Relaxed point defects in Be2GeSiAs4 (I-4)

Each is one defect in a periodic cell, named by the atoms that it adds and removes. Nearby atoms may have rearranged, and its site needn't be the most stable one. Unless it was free, the lattice is the bulk crystal's, which may come from another functional.

Sb in place of one Be atom (As24Be11Ge6SbSi6, charge +2, atomic moments summing to 0.5 μB), loosely relaxed in r2SCAN:
48
Lattice="2.684 -8.0519 -5.372 2.684 8.0519 -5.372 8.0519 -2.684 5.372" pbc="T T T"
Be 5.356 -2.703 -8.078
Si 8.08 -0.051 -8.03
Sb 5.372 2.688 -8.033
As 3.991 -3.911 -6.753
As 6.727 -1.496 -6.751
As 3.763 1.241 -6.541
Ge 5.432 -5.324 -5.43
Be 8.053 -2.705 -5.398
Be 2.744 -2.629 -5.445
Ge 10.669 -0.045 -5.432
Ge 5.41 -0.063 -5.321
Be 8.117 2.619 -5.311
Ge 5.334 5.442 -5.295
As 4.072 -6.947 -4.217
As 6.847 -3.988 -3.99
As 12.186 -4.013 -4.016
As 3.913 -1.396 -3.977
As 9.248 -1.389 -4.014
As 6.834 1.375 -3.993
As 3.908 3.976 -4
Be 8.033 -5.404 -2.701
Si 10.662 -2.761 -2.746
Si 5.451 -2.614 -2.689
Be 2.703 0.013 -2.692
Be 8.086 0.018 -2.699
Si 5.384 2.689 -2.689
Si 10.689 2.738 -2.657
Be 8.042 5.361 -2.696
As 9.408 -9.516 -1.384
As 6.646 -6.595 -1.388
As 9.375 -4.176 -1.376
As 1.326 -1.214 -1.387
As 6.732 -1.165 -1.355
As 4.084 1.222 -1.384
As 9.425 1.233 -1.371
As 6.686 4.147 -1.374
As 4.299 -3.927 -1.12
Be 10.658 5.303 -0.08
Ge 8.054 -2.674 0.007
Be 5.378 0.009 -0.013
Be 10.669 0.043 0.047
Ge 8.032 2.673 -0.009
As 9.325 -6.471 1.16
As 6.576 -4.036 1.381
As 4.182 -1.292 1.39
As 9.503 -1.308 1.399
As 6.583 1.301 1.369
Si 8.033 -0.001 2.685

Sb in place of one Be atom (As24Be11Ge6SbSi6, charge +3), loosely relaxed in HSE06:
48
Lattice="2.684 -8.0519 -5.372 2.684 8.0519 -5.372 8.0519 -2.684 5.372" pbc="T T T"
Be 5.357 -2.693 -8.071
Si 8.1 -0.056 -8.012
Sb 5.369 2.687 -8.043
As 3.989 -3.905 -6.76
As 6.732 -1.493 -6.746
As 3.815 1.273 -6.561
Ge 5.436 -5.303 -5.446
Be 8.06 -2.7 -5.396
Be 2.756 -2.636 -5.436
Ge 10.663 -0.081 -5.442
Ge 5.438 -0.066 -5.305
Be 8.107 2.619 -5.323
Ge 5.298 5.437 -5.284
As 4.055 -6.908 -4.19
As 6.861 -4.002 -3.996
As 12.198 -4.022 -4.022
As 3.898 -1.379 -3.977
As 9.237 -1.382 -3.996
As 6.842 1.379 -3.981
As 3.897 3.975 -3.98
Si 10.68 -2.761 -2.762
Be 8.063 -5.391 -2.699
Si 5.446 -2.627 -2.729
Be 2.696 0.022 -2.69
Be 8.059 0.005 -2.682
Si 5.385 2.69 -2.681
Be 8.038 5.355 -2.694
Si 10.671 2.733 -2.636
As 9.416 -9.516 -1.405
As 6.678 -6.581 -1.378
As 9.4 -4.157 -1.361
As 1.324 -1.202 -1.381
As 4.076 1.221 -1.382
As 9.404 1.223 -1.358
As 6.685 4.15 -1.368
As 6.698 -1.199 -1.345
As 4.23 -3.964 -1.168
Be 10.65 5.314 -0.074
Ge 8.058 -2.673 0.004
Be 5.373 0.016 -0.013
Be 10.677 0.055 0.042
Ge 8.024 2.677 -0.006
As 9.345 -6.519 1.186
As 6.583 -4.04 1.368
As 4.178 -1.296 1.375
As 9.512 -1.312 1.382
As 6.58 1.303 1.367
Si 8.047 0.006 2.665

Sb in place of one Be atom (As24Be11Ge6SbSi6, charge +2, atomic moments summing to 0.5 μB), relaxed in HSE06:
48
Lattice="2.684 -8.0519 -5.372 2.684 8.0519 -5.372 8.0519 -2.684 5.372" pbc="T T T"
Be 5.356 -2.704 -8.077
Si 8.092 -0.059 -8.022
Sb 5.37 2.694 -8.031
As 3.988 -3.91 -6.755
As 6.726 -1.499 -6.751
As 3.77 1.239 -6.548
Ge 5.432 -5.316 -5.431
Be 8.054 -2.703 -5.397
Be 2.74 -2.634 -5.443
Ge 10.666 -0.06 -5.44
Ge 5.419 -0.064 -5.317
Be 8.112 2.625 -5.315
Ge 5.323 5.436 -5.29
As 4.077 -6.947 -4.205
As 6.856 -3.992 -3.991
As 12.193 -4.017 -4.019
As 3.903 -1.389 -3.98
As 9.241 -1.385 -4.009
As 6.836 1.379 -3.99
As 3.9 3.969 -3.994
Si 10.663 -2.765 -2.755
Be 8.041 -5.4 -2.697
Si 5.457 -2.608 -2.706
Be 2.701 0.019 -2.691
Be 8.076 0.014 -2.693
Si 5.382 2.688 -2.685
Be 8.04 5.359 -2.696
Si 10.683 2.74 -2.648
As 9.415 -9.522 -1.392
As 6.654 -6.586 -1.383
As 9.38 -4.175 -1.369
As 1.33 -1.208 -1.384
As 6.726 -1.17 -1.351
As 4.08 1.221 -1.378
As 9.416 1.228 -1.367
As 6.684 4.148 -1.373
As 4.302 -3.918 -1.124
Be 10.665 5.307 -0.076
Ge 8.053 -2.674 0.005
Be 5.38 0.013 -0.012
Be 10.671 0.039 0.041
Ge 8.029 2.677 -0.007
As 9.315 -6.472 1.159
As 6.572 -4.035 1.377
As 4.186 -1.299 1.38
As 9.506 -1.31 1.391
As 6.581 1.303 1.37
Si 8.038 0 2.678

Sb in place of one Be atom (As24Be11Ge6SbSi6, charge +1), relaxed in HSE06:
48
Lattice="2.684 -8.0519 -5.372 2.684 8.0519 -5.372 8.0519 -2.684 5.372" pbc="T T T"
Be 5.362 -2.715 -8.125
Si 8.071 -0.027 -8.032
Sb 5.406 2.737 -7.838
As 3.994 -3.899 -6.779
As 6.71 -1.496 -6.786
As 3.662 1.162 -6.593
Ge 5.417 -5.302 -5.421
Be 2.729 -2.655 -5.444
Be 8.046 -2.699 -5.435
Ge 5.37 -0.06 -5.367
Ge 10.691 -0.054 -5.43
Be 8.146 2.644 -5.304
As 4.02 -6.866 -4.157
As 3.913 3.96 -4.055
As 6.865 -3.97 -4.005
As 12.188 -4.018 -4.047
As 3.902 -1.387 -3.991
As 9.239 -1.402 -4.043
As 6.823 1.382 -4.043
Si 10.611 -2.83 -2.775
Be 8.005 -5.412 -2.709
Si 5.505 -2.543 -2.713
Be 2.719 0.035 -2.7
Be 8.118 0.048 -2.745
Si 5.379 2.689 -2.72
As 9.429 -9.52 -1.394
As 6.644 -6.589 -1.376
As 9.335 -4.225 -1.374
As 1.375 -1.186 -1.369
As 6.786 -1.092 -1.383
As 4.086 1.242 -1.377
As 9.453 1.244 -1.411
As 6.684 4.151 -1.405
As 4.52 -3.746 -1.027
Be 10.691 5.333 -0.065
Ge 8.051 -2.66 -0.014
Be 5.401 0.03 -0.03
Be 10.665 0.014 0.003
Ge 8.043 2.673 -0.046
Ge 2.709 -2.598 0.074
As 9.387 -6.537 1.202
As 6.604 -4.044 1.392
As 4.199 -1.258 1.39
As 9.519 -1.295 1.382
As 6.588 1.319 1.357
Si 8.08 -5.297 2.722
Be 5.372 -2.68 2.666
Si 8.039 0.004 2.665

Sb in place of one Be atom (As24Be11Ge6SbSi6, atomic moments summing to 0.4 μB), relaxed in HSE06:
48
Lattice="2.684 -8.0519 -5.372 2.684 8.0519 -5.372 8.0519 -2.684 5.372" pbc="T T T"
Be 5.342 -2.722 -8.088
Si 8.064 -0.034 -8.032
As 6.701 -1.488 -6.766
As 3.971 -3.92 -6.748
As 3.853 1.34 -6.737
Ge 10.663 -0.052 -5.462
Ge 5.393 -5.36 -5.419
Be 8.026 -2.714 -5.421
Ge 5.344 -0.03 -5.389
Be 8.127 2.609 -5.294
Ge 5.345 5.448 -5.274
As 4.014 -6.946 -4.174
As 9.237 -1.405 -4.05
As 6.827 -3.998 -4.007
As 12.177 -4.028 -4.032
As 3.878 -1.385 -4.017
As 6.811 1.361 -4.033
As 3.877 3.949 -4.023
Be 8.015 -5.393 -2.71
Si 10.655 -2.764 -2.748
Si 5.44 -2.594 -2.713
Be 2.705 0.024 -2.715
Be 8.118 0.038 -2.743
Si 5.365 2.673 -2.716
Be 8.04 5.348 -2.714
Sb 3.006 -5.089 -2.586
As 9.413 -9.539 -1.408
As 6.627 -6.569 -1.39
As 9.356 -4.183 -1.389
As 1.357 -1.205 -1.389
As 6.769 -1.108 -1.415
As 4.081 1.209 -1.388
As 9.439 1.232 -1.394
As 6.669 4.135 -1.397
As 4.676 -3.567 -0.75
Be 10.734 -5.35 -0.063
Be 10.672 5.29 -0.085
Ge 8.029 -2.661 -0.022
Be 5.392 0 -0.034
Be 10.703 -0.006 -0.029
Ge 8.027 2.662 -0.027
As 9.344 -6.559 1.206
As 6.606 -4.063 1.404
As 4.185 -1.273 1.408
As 9.526 -1.301 1.353
As 6.569 1.297 1.363
Si 8.072 -5.324 2.729
Si 8.042 -0.011 2.659

Sb in place of one Be atom (As24Be11Ge6SbSi6, charge -1), loosely relaxed in HSE06:
48
Lattice="2.684 -8.0519 -5.372 2.684 8.0519 -5.372 8.0519 -2.684 5.372" pbc="T T T"
Be 5.325 -2.726 -8.086
Si 8.05 -0.019 -8.005
As 6.671 -1.473 -6.757
As 3.925 1.414 -6.848
As 3.963 -3.934 -6.743
Ge 5.414 -5.379 -5.435
Be 8.023 -2.7 -5.429
Ge 10.661 -0.062 -5.438
Ge 5.286 0.015 -5.422
Be 8.126 2.605 -5.25
Ge 5.343 5.417 -5.226
As 4.019 -6.899 -4.141
As 6.839 -4.012 -4.027
As 12.157 -4.023 -4.023
As 3.857 -1.365 -4.048
As 9.228 -1.418 -4.038
As 6.8 1.339 -4.04
As 3.845 3.92 -4.017
Si 5.284 -2.761 -2.765
Be 8.004 -5.403 -2.719
Sb 3.264 -4.821 -2.683
Si 10.655 -2.745 -2.702
Be 2.7 0.014 -2.722
Be 8.085 0.011 -2.736
Si 5.369 2.661 -2.73
Be 8.04 5.354 -2.704
Si 10.784 2.707 -2.605
As 6.709 -1.183 -1.476
As 9.422 -9.535 -1.401
As 6.622 -6.557 -1.365
As 9.33 -4.191 -1.407
As 1.381 -1.218 -1.354
As 4.091 1.194 -1.406
As 9.425 1.207 -1.392
As 6.661 4.128 -1.398
As 4.752 -3.501 -0.578
Be 10.711 -5.329 -0.083
Be 10.721 -0.055 -0.069
Be 5.404 -0.027 -0.057
Be 10.685 5.302 -0.054
Ge 8.012 -2.662 -0.045
Ge 8.025 2.653 -0.027
As 9.356 -6.546 1.202
As 9.526 -1.319 1.336
As 6.644 -4.069 1.443
As 4.17 -1.247 1.432
As 6.559 1.283 1.355
Si 8.049 -0.021 2.642

Mn in place of one Be atom (As24Be11Ge6MnSi6, charge +3, atomic moments summing to 2.4 μB), loosely relaxed in r2SCAN:
48
Lattice="2.684 -8.0519 -5.372 2.684 8.0519 -5.372 8.0519 -2.684 5.372" pbc="T T T"
Be 5.443 -2.723 -8.029
Si 8.084 -0.047 -8
Be 5.3 2.7 -8.018
As 3.988 -3.88 -6.73
As 6.728 -1.465 -6.711
As 3.988 1.46 -6.721
Ge 5.415 -5.317 -5.404
Be 8.049 -2.695 -5.385
Be 8.041 2.656 -5.357
Ge 5.351 0.012 -5.349
Ge 10.694 0.029 -5.312
Ge 5.407 5.315 -5.322
As 6.84 -3.965 -3.98
As 3.894 -1.397 -4.005
As 9.256 -1.388 -4.001
As 6.829 1.365 -4.001
As 3.901 3.968 -4.008
As 4.004 -6.666 -3.924
As 12.114 -4.077 -3.923
Be 8.053 -5.353 -2.7
Si 5.359 -2.679 -2.674
Be 8.021 -0.018 -2.689
Be 2.718 0.071 -2.725
Si 10.691 2.635 -2.722
Si 5.372 2.681 -2.696
Be 8.02 5.32 -2.737
Si 10.695 -2.654 -2.641
As 9.327 -9.39 -1.483
As 1.414 -1.337 -1.463
As 6.696 -6.572 -1.379
As 4.069 -4.179 -1.382
As 9.398 -4.151 -1.352
As 6.674 -1.222 -1.354
As 4.07 1.231 -1.368
As 9.416 1.194 -1.381
As 6.675 4.16 -1.392
Ge 8.016 2.657 -0.082
Be 10.716 -5.36 -0.013
Ge 8.041 -2.674 0.007
Be 5.367 0.006 -0.023
Be 10.727 0.001 -0.017
As 6.591 -4.075 1.346
As 9.529 -6.677 1.363
As 4.157 -1.289 1.353
As 9.514 -1.298 1.357
As 6.578 1.336 1.352
Si 8.091 0.068 2.622
Mn 8.049 -2.682 5.334

Mn in place of one Be atom (As24Be11Ge6MnSi6, charge +1, atomic moments summing to 3.7 μB), relaxed in r2SCAN:
48
Lattice="2.684 -8.0519 -5.372 2.684 8.0519 -5.372 8.0519 -2.684 5.372" pbc="T T T"
Be 5.373 -2.715 -8.018
Si 8.097 -0.019 -8.001
Be 5.351 2.699 -8.019
As 3.992 -3.931 -6.709
As 6.738 -1.461 -6.729
As 3.992 1.462 -6.729
Ge 5.415 -5.347 -5.359
Be 8.055 -2.678 -5.378
Ge 5.383 0.013 -5.379
Be 8.048 2.666 -5.371
Ge 5.362 5.361 -5.352
Ge 10.73 0.005 -5.336
As 6.858 -3.972 -3.986
As 3.933 -1.384 -4.035
As 9.267 -1.377 -3.994
As 6.822 1.385 -3.997
As 3.882 3.992 -4.006
As 4.028 -6.683 -3.903
As 12.07 -4.076 -3.887
Be 2.747 0.039 -2.762
Be 7.991 5.326 -2.752
Be 8.061 -5.371 -2.685
Si 5.375 -2.679 -2.688
Be 8.048 0.007 -2.691
Si 5.363 2.698 -2.695
Si 10.706 2.657 -2.735
Si 10.683 -2.675 -2.628
As 9.305 -9.45 -1.52
As 1.424 -1.289 -1.536
As 4.06 -4.144 -1.366
As 6.68 -1.22 -1.368
As 4.061 1.232 -1.378
As 9.413 1.236 -1.367
As 6.665 4.157 -1.373
As 6.701 -6.584 -1.349
As 9.394 -4.148 -1.33
Be 10.734 -5.369 -0.007
Ge 8.032 -2.679 0.008
Be 5.364 -0.008 -0.029
Be 10.729 0.01 -0.023
Ge 8.005 2.674 -0.013
Mn 10.73 5.353 -0.019
As 6.57 -4.069 1.348
As 4.133 -1.295 1.347
As 9.514 -1.297 1.345
As 9.54 -6.69 1.364
As 6.559 1.301 1.352
Si 8.066 0.028 2.641

Mn in place of one Be atom (As24Be11Ge6MnSi6, charge -1, atomic moments summing to 3.9 μB), loosely relaxed in r2SCAN:
48
Lattice="2.684 -8.0519 -5.372 2.684 8.0519 -5.372 8.0519 -2.684 5.372" pbc="T T T"
Be 5.37 -2.695 -8.069
Si 8.061 -0.02 -8.065
Mn 5.37 2.675 -8.057
As 3.991 -3.899 -6.75
As 6.734 -1.473 -6.743
As 3.881 1.357 -6.627
Ge 5.396 -5.369 -5.406
Be 8.043 -2.689 -5.389
Ge 10.69 0.004 -5.41
Ge 5.367 -0.034 -5.327
Ge 5.375 5.399 -5.331
As 3.978 -6.868 -4.125
As 6.836 -3.983 -3.999
As 12.21 -3.986 -4
As 3.889 -1.418 -3.98
As 9.25 -1.383 -4.009
As 6.851 1.386 -3.996
As 3.901 3.978 -3.999
Be 8.037 -5.383 -2.704
Si 5.399 -2.661 -2.668
Si 10.7 -2.706 -2.701
Be 2.696 -0.007 -2.692
Be 8.069 0.007 -2.692
Si 5.379 2.685 -2.695
As 9.415 -9.525 -1.368
As 6.642 -6.568 -1.396
As 9.397 -4.161 -1.391
As 1.32 -1.229 -1.386
As 6.706 -1.189 -1.366
As 4.086 1.209 -1.392
As 9.431 1.22 -1.363
As 6.676 4.154 -1.37
As 4.167 -4.061 -1.25
Be 10.739 -5.341 -0.054
Be 10.722 5.319 -0.059
Be 5.407 -5.375 0.028
Ge 8.055 -2.678 0.006
Be 5.379 -0.002 -0.016
Be 10.698 -0.001 0.029
Ge 8.052 2.69 0.003
As 9.425 -6.572 1.255
As 6.577 -4.048 1.39
As 4.183 -1.288 1.394
As 9.505 -1.3 1.403
As 6.582 1.296 1.368
Si 8.037 -5.348 2.68
Be 5.368 -2.683 2.686
Si 8.037 -0.002 2.7

Mn in place of one Be atom (As24Be11Ge6MnSi6, atomic moments summing to 4.3 μB), relaxed in r2SCAN:
48
Lattice="2.684 -8.0519 -5.372 2.684 8.0519 -5.372 8.0519 -2.684 5.372" pbc="T T T"
Be 5.364 -2.698 -8.069
Si 8.067 -0.024 -8.064
Mn 5.371 2.671 -8.056
As 3.995 -3.913 -6.741
As 6.728 -1.468 -6.745
As 3.874 1.343 -6.627
Ge 5.399 -5.367 -5.402
Be 8.045 -2.692 -5.39
Ge 10.696 0.003 -5.405
Ge 5.37 -0.031 -5.34
As 4.003 -6.869 -4.13
As 6.827 -3.991 -3.999
As 12.192 -3.994 -4.002
As 3.908 -1.401 -3.988
As 9.266 -1.377 -4.016
As 6.836 1.38 -4.005
As 3.911 3.985 -4.006
Be 8.034 -5.39 -2.701
Si 5.404 -2.653 -2.67
Si 10.693 -2.713 -2.698
Be 2.698 -0.001 -2.694
Be 8.072 0.011 -2.698
Si 5.38 2.686 -2.696
Be 8.054 5.369 -2.681
As 9.411 -9.511 -1.358
As 6.653 -6.589 -1.383
As 9.385 -4.157 -1.387
As 1.327 -1.235 -1.384
As 6.717 -1.191 -1.366
As 4.079 1.223 -1.384
As 9.425 1.233 -1.366
As 6.682 4.144 -1.367
As 4.167 -4.037 -1.249
Be 10.74 -5.338 -0.053
Be 10.722 5.319 -0.054
Be 5.406 -5.373 0.03
Ge 8.051 -2.679 0.005
Ge 2.687 -2.65 0.039
Be 5.377 -0.004 -0.013
Be 10.694 0.003 0.027
Ge 8.048 2.685 0.002
As 9.409 -6.57 1.255
As 6.586 -4.041 1.391
As 4.172 -1.304 1.391
As 9.495 -1.306 1.396
As 6.589 1.3 1.366
Si 8.037 -5.345 2.682
Si 8.035 -0.002 2.698

Mn in place of one Be atom (As24Be11Ge6MnSi6, charge +2, atomic moments summing to 3.1 μB), relaxed in r2SCAN:
48
Lattice="2.684 -8.0519 -5.372 2.684 8.0519 -5.372 8.0519 -2.684 5.372" pbc="T T T"
Be 5.416 -2.733 -7.988
Si 8.083 -0.052 -7.997
Be 5.301 2.705 -8.01
As 3.985 -3.918 -6.713
As 6.743 -1.474 -6.694
As 3.991 1.46 -6.705
Ge 5.387 -5.363 -5.386
Be 8.055 -2.708 -5.365
Ge 5.38 0.009 -5.353
Be 8.039 2.664 -5.372
Ge 10.71 0.005 -5.337
Ge 5.366 5.351 -5.34
As 6.826 -3.992 -3.977
As 3.911 -1.389 -4.03
As 9.272 -1.396 -3.989
As 6.833 1.378 -3.991
As 3.899 3.986 -3.989
As 3.976 -6.689 -3.886
As 12.135 -4.076 -3.848
Be 2.731 0.049 -2.761
Be 8.009 5.329 -2.762
Be 8.056 -5.368 -2.7
Si 5.355 -2.679 -2.687
Be 8.047 -0.004 -2.69
Si 5.38 2.694 -2.687
Si 10.701 2.656 -2.742
Si 10.697 -2.671 -2.618
As 9.333 -9.41 -1.526
As 1.409 -1.294 -1.512
As 6.692 -6.582 -1.376
As 4.048 -4.155 -1.379
As 6.676 -1.221 -1.374
As 4.059 1.228 -1.381
As 9.434 1.222 -1.376
As 6.685 4.173 -1.378
As 9.387 -4.154 -1.339
Ge 8.049 2.69 -0.056
Be 10.723 -5.366 -0.013
Ge 8.031 -2.672 0.002
Be 5.371 0.012 -0.04
Be 10.737 0.015 -0.008
Mn 10.703 5.358 -0.028
As 6.574 -4.071 1.334
As 4.142 -1.28 1.336
As 9.512 -1.294 1.341
As 6.589 1.342 1.334
As 9.528 -6.686 1.351
Si 8.08 0.059 2.616

Mn in place of one Be atom (As24Be11Ge6MnSi6, charge +1, atomic moments summing to 3.8 μB), relaxed in HSE06:
48
Lattice="2.684 -8.0519 -5.372 2.684 8.0519 -5.372 8.0519 -2.684 5.372" pbc="T T T"
Be 5.368 -2.694 -8.074
Mn 5.369 2.678 -8.061
Si 8.052 -0.019 -8.029
As 3.996 -3.904 -6.756
As 6.718 -1.474 -6.733
As 3.874 1.329 -6.632
Ge 5.412 -5.337 -5.418
Be 8.049 -2.691 -5.385
Ge 10.68 -0.013 -5.415
Ge 5.368 -0.032 -5.327
Be 8.095 2.663 -5.327
Ge 5.365 5.397 -5.317
As 4.019 -6.885 -4.189
As 6.835 -3.986 -3.99
As 12.188 -4.001 -3.999
As 3.908 -1.404 -3.974
As 9.259 -1.378 -4.008
As 6.835 1.377 -4.001
As 3.908 3.977 -4.003
Be 8.039 -5.394 -2.704
Si 10.688 -2.722 -2.698
Si 5.411 -2.648 -2.656
Be 2.702 0.009 -2.689
Be 8.074 0.013 -2.697
Si 5.386 2.688 -2.696
Si 10.726 2.704 -2.663
Be 8.046 5.357 -2.673
As 9.396 -9.512 -1.377
As 6.655 -6.575 -1.384
As 9.378 -4.169 -1.386
As 1.345 -1.224 -1.376
As 6.722 -1.181 -1.36
As 4.084 1.223 -1.386
As 9.426 1.224 -1.363
As 6.68 4.145 -1.361
As 4.179 -4.041 -1.24
Be 10.763 -5.329 -0.059
Be 10.677 5.318 -0.053
Ge 8.057 -2.677 0.003
Be 5.38 0.003 -0.012
Be 10.696 0.004 0.032
Ge 8.048 2.683 0
As 9.404 -6.561 1.204
As 6.587 -4.047 1.377
As 4.163 -1.29 1.382
As 9.502 -1.309 1.398
As 6.586 1.302 1.364
Si 8.035 -0.002 2.69

Mn in place of one Be atom (As24Be11Ge6MnSi6, atomic moments summing to 4.4 μB), relaxed in HSE06:
48
Lattice="2.684 -8.0519 -5.372 2.684 8.0519 -5.372 8.0519 -2.684 5.372" pbc="T T T"
Be 5.365 -2.7 -8.07
As 3.994 -3.914 -6.743
As 6.726 -1.47 -6.746
As 3.862 1.336 -6.617
Ge 5.396 -5.369 -5.404
Be 8.043 -2.69 -5.388
Ge 10.69 0.004 -5.41
Ge 5.365 -0.036 -5.34
As 4.007 -6.885 -4.144
As 6.826 -3.992 -3.999
As 12.194 -3.995 -4
As 3.908 -1.405 -3.981
As 9.263 -1.375 -4.014
As 6.836 1.377 -4.009
As 3.914 3.985 -4.006
Si 5.382 -8.077 -2.696
Mn 2.687 -5.374 -2.689
Be 8.032 -5.391 -2.702
Si 5.407 -2.652 -2.661
Si 10.691 -2.715 -2.697
Be 2.699 -0.001 -2.691
Be 8.074 0.015 -2.697
Si 5.385 2.685 -2.696
Be 8.053 5.367 -2.68
As 9.406 -9.512 -1.358
As 6.648 -6.588 -1.388
As 9.382 -4.163 -1.388
As 1.329 -1.235 -1.383
As 6.722 -1.185 -1.365
As 4.08 1.226 -1.383
As 9.429 1.233 -1.368
As 6.682 4.146 -1.363
As 4.182 -4.03 -1.23
Be 10.742 -5.334 -0.057
Be 10.719 5.314 -0.061
Be 5.411 -5.374 0.034
Ge 8.05 -2.681 0.005
Ge 2.691 -2.644 0.043
Be 5.378 -0.003 -0.014
Be 10.693 0.003 0.03
Ge 8.051 2.684 0.001
As 9.398 -6.556 1.235
As 6.581 -4.04 1.396
As 4.178 -1.304 1.397
As 9.499 -1.307 1.397
As 6.586 1.302 1.366
Si 8.04 -5.342 2.678
Si 8.033 -0.005 2.696

Mn in place of one Be atom (As24Be11Ge6MnSi6, charge -1, atomic moments summing to 4.1 μB), relaxed in HSE06:
48
Lattice="2.684 -8.0519 -5.372 2.684 8.0519 -5.372 8.0519 -2.684 5.372" pbc="T T T"
Be 5.369 -2.699 -8.069
As 3.99 -3.9 -6.748
As 6.734 -1.48 -6.746
As 3.87 1.351 -6.615
Ge 5.397 -5.37 -5.406
Be 8.043 -2.69 -5.388
Ge 10.684 0.005 -5.416
Ge 5.366 -0.039 -5.329
As 3.985 -6.886 -4.148
As 6.84 -3.984 -3.996
As 12.212 -3.986 -3.995
As 3.89 -1.418 -3.972
As 9.247 -1.38 -4.011
As 6.853 1.385 -4.002
As 3.9 3.978 -4.001
Si 5.374 -8.068 -2.697
Mn 2.687 -5.372 -2.693
Be 8.039 -5.386 -2.705
Si 5.401 -2.661 -2.659
Si 10.697 -2.704 -2.699
Be 2.697 -0.003 -2.689
Be 8.07 0.012 -2.694
Si 5.384 2.685 -2.698
Be 8.052 5.367 -2.683
As 9.41 -9.525 -1.364
As 6.64 -6.568 -1.398
As 9.396 -4.165 -1.395
As 1.322 -1.229 -1.388
As 6.71 -1.18 -1.367
As 4.089 1.212 -1.389
As 9.434 1.218 -1.367
As 6.675 4.158 -1.368
As 4.178 -4.052 -1.227
Be 10.743 -5.333 -0.059
Be 10.716 5.311 -0.066
Be 5.413 -5.376 0.034
Ge 8.054 -2.68 0.006
Ge 2.693 -2.644 0.047
Be 5.377 -0.002 -0.014
Be 10.694 -0.001 0.031
Ge 8.053 2.689 0.004
As 9.411 -6.558 1.23
As 6.575 -4.049 1.399
As 4.186 -1.288 1.402
As 9.509 -1.3 1.404
As 6.578 1.294 1.368
Si 8.042 -5.348 2.676
Si 8.034 -0.004 2.7

Mn in place of one Be atom (As24Be11Ge6MnSi6, charge +3, atomic moments summing to 2.6 μB), relaxed in HSE06:
48
Lattice="2.684 -8.0519 -5.372 2.684 8.0519 -5.372 8.0519 -2.684 5.372" pbc="T T T"
Be 5.364 -2.699 -8.067
Si 8.078 -0.043 -8.011
As 4.005 -3.909 -6.745
As 6.725 -1.494 -6.743
As 3.842 1.313 -6.621
Ge 5.428 -5.332 -5.409
Be 2.749 -2.653 -5.419
Be 8.045 -2.703 -5.396
Ge 10.69 -0.027 -5.396
Ge 5.406 -0.036 -5.349
Be 8.081 2.62 -5.333
Ge 5.327 5.411 -5.32
As 4.049 -6.89 -4.15
As 6.853 -3.986 -3.987
As 12.196 -4.022 -4.009
As 3.907 -1.385 -3.987
As 9.253 -1.39 -4.019
As 6.834 1.369 -3.993
As 3.903 3.981 -3.995
Mn 2.683 -5.378 -2.703
Be 8.043 -5.396 -2.705
Si 10.682 -2.752 -2.746
Si 5.417 -2.633 -2.695
Be 2.71 0.013 -2.694
Be 8.07 -0.003 -2.709
Si 5.382 2.686 -2.689
Be 8.038 5.365 -2.664
Si 10.68 2.736 -2.627
As 9.414 -9.515 -1.381
As 6.679 -6.584 -1.387
As 9.389 -4.176 -1.363
As 1.336 -1.195 -1.376
As 6.72 -1.175 -1.35
As 4.078 1.212 -1.388
As 9.397 1.229 -1.359
As 6.682 4.148 -1.374
As 4.181 -4.014 -1.241
Ge 8.058 -2.669 -0.005
Be 5.369 0.003 -0.017
Be 10.69 0.066 0.021
Ge 8.023 2.683 -0.001
Be 10.66 5.325 -0.034
As 9.364 -6.522 1.256
As 6.573 -4.038 1.35
As 4.181 -1.299 1.365
As 9.525 -1.319 1.386
As 6.588 1.296 1.368
Si 8.05 0.008 2.689

Mn in place of one Be atom (As24Be11Ge6MnSi6, charge +2, atomic moments summing to 3.2 μB), relaxed in HSE06:
48
Lattice="2.684 -8.0519 -5.372 2.684 8.0519 -5.372 8.0519 -2.684 5.372" pbc="T T T"
Be 5.366 -2.699 -8.073
Mn 5.35 2.651 -8.07
Si 8.067 -0.046 -8.024
As 3.999 -3.908 -6.751
As 6.719 -1.487 -6.737
As 3.869 1.333 -6.627
Ge 5.436 -5.329 -5.426
Be 8.058 -2.688 -5.392
Be 2.732 -2.637 -5.426
Ge 10.694 -0.014 -5.383
Ge 5.377 -0.032 -5.342
Be 8.074 2.625 -5.347
Ge 5.323 5.398 -5.329
As 4.065 -6.868 -4.17
As 6.856 -3.982 -3.995
As 12.191 -4.007 -3.994
As 3.91 -1.387 -3.987
As 9.263 -1.383 -4.001
As 6.834 1.366 -4.004
As 3.899 3.967 -4.004
Be 8.038 -5.394 -2.701
Si 10.689 -2.732 -2.703
Si 5.422 -2.63 -2.696
Be 2.702 0.017 -2.694
Be 8.074 0.007 -2.699
Si 5.388 2.686 -2.701
Be 8.036 5.354 -2.664
Si 10.699 2.722 -2.632
As 9.395 -9.515 -1.368
As 6.672 -6.594 -1.391
As 9.381 -4.177 -1.378
As 1.335 -1.195 -1.375
As 6.723 -1.179 -1.351
As 4.086 1.218 -1.396
As 9.416 1.222 -1.352
As 6.679 4.139 -1.366
As 4.182 -4.012 -1.27
Ge 8.058 -2.677 0.004
Be 5.371 0.003 -0.018
Be 10.679 0.002 0.037
Ge 8.04 2.683 0.004
Be 10.663 5.336 -0.027
As 9.401 -6.506 1.23
As 6.575 -4.048 1.355
As 4.177 -1.31 1.362
As 9.497 -1.308 1.405
As 6.588 1.296 1.37
Si 8.031 -0.003 2.703
